Relaxed crystal structures

C2H7B7P2ICl (P21/c), relaxed in r2SCAN:
{"group": "P2_1/c", "cell": {"a": 12.276, "b": 7.718, "c": 13.615, "beta": 116.55}, "sites": [["C", "4e", 0.1522, 0.0692, 0.2472], ["C", "4e", 0.1852, 0.1887, 0.622], ["H", "4e", 0.0723, 0.2253, 0.8416], ["H", "4e", 0.1098, 0.557, 0.1952], ["H", "4e", 0.0982, 0.5327, 0.7588], ["H", "4e", 0.154, 0.1192, 0.5449], ["H", "4e", 0.3, 0.0718, 0.4519], ["H", "4e", 0.3268, 0.0417, 0.9225], ["H", "4e", 0.3611, 0.5235, 0.2181], ["B", "4e", 0.0903, 0.2182, 0.1565], ["B", "4e", 0.1379, 0.236, 0.7992], ["B", "4e", 0.1589, 0.0795, 0.7183], ["B", "4e", 0.2726, 0.1404, 0.3664], ["B", "4e", 0.2834, 0.1358, 0.846], ["B", "4e", 0.3082, 0.0964, 0.7299], ["B", "4e", 0.3845, 0.2249, 0.3242], ["P", "4e", 0.3, 0.5145, 0.7582], ["P", "4e", 0.327, 0.1846, 0.1549], ["I", "4e", 0.1034, 0.7091, 0.4591], ["Cl", "4e", 0.4561, 0.7291, 0.0857]]}

BP (F-43m), relaxed in r2SCAN:
{"group": "F-43m", "cell": {"a": 4.537}, "sites": [["B", "4a", 0, 0, 0], ["P", "4c", 0.25, 0.25, 0.25]]}

B5H9 (I4mm), relaxed in r2SCAN:
{"group": "I4mm", "cell": {"a": 7.258, "c": 5.342}, "sites": [["B", "2a", 0, 0, 0], ["B", "8d", 0.174, 0, 0.21], ["H", "2a", 0, 0, 0.7786], ["H", "8d", 0.3359, 0, 0.1846], ["H", "8c", 0.1313, 0.1313, 0.378]]}
